Computed properties of AcHO2 (P21)

The starting structure is a guess, made by putting other elements into another crystal's structure, and relaxing or resizing it with learned potentials.

Our DFT code relaxed the cell in HSE06, with our DFT code's soft PAW datasets, plane waves to 590 eV, Gaussian smearing of 0.02 eV. That geometry also served for MS2 (VASP) and rMGGAC (VASP). A copy was also relaxed with r2SCAN (our DFT code).

Computing times, on virtual CPUs of a shared AMD EPYC server
Method | k-points | One run
HSE06 (our DFT code) | 6×6×4 | 2.6 min on 4 CPUs
HSE06 (VASP) | 4×4×3 | not given
r2SCAN (our DFT code) | 6×6×4 | 68 s on 1 CPU
MS2 (VASP) | 6×6×4 | not given
rMGGAC (VASP) | 6×6×4 | not given
HISS (our DFT code) | 4×4×3 | 3.5 min on 1 CPU
One run is the wall time to compute the 8-atom cell from scratch, at fixed geometry with those k-points, plus any analysis of its bands, orbitals and charges, which differs between methods. Semilocal runs correct the energies, forces and stresses of HSE06 (VASP) and HISS (our DFT code) for a coarse k-mesh, and a single run's time leaves them out.

Spin-orbit coupling is left out of the properties listed below, though the crystal holds Ac. rMGGAC is the meta-GGA MGGAC with a revised correlation, which also depends on the kinetic energy density.

data_AcHO2
_symmetry_space_group_name_H-M 'P21'
_symmetry_Int_Tables_number 4
_cell_length_a 4.484
_cell_length_b 4.089
_cell_length_c 6.647
_cell_angle_alpha 90
_cell_angle_beta 105.28
_cell_angle_gamma 90
loop_
_atom_site_label
_atom_site_fract_x
_atom_site_fract_y
_atom_site_fract_z
H1 0.4531 0.0919 0.0354
O1 0.7457 0.4929 0.4738
O2 0.2722 0.976 0.0498
Ac1 0.1759 0.4945 0.3046

Ac has 7 O at 2.48 to 2.82 Å.

Band gap (eV): HSE06 gives 4.99, r2SCAN gives 4.04, MS2 gives 3.77, rMGGAC gives 4.34
Formation energy (eV/atom): HSE06 gives −2.631, r2SCAN gives −2.745
Volume per atom (Å³): HSE06 gives 14.69, r2SCAN gives 14.69
Harmonic-mean electron mass (m_e): r2SCAN gives 0.396, MS2 gives 0.388, rMGGAC gives 0.424

In HSE06 the gap is indirect; the conduction edge is mainly O s and Ac s.

At 0 K, PBEsol in our DFT code finds no imaginary vibration at the zone centre. The machine-learned potential SevenNet-l3i5 relaxes the crystal into a higher symmetry, or very nearly so.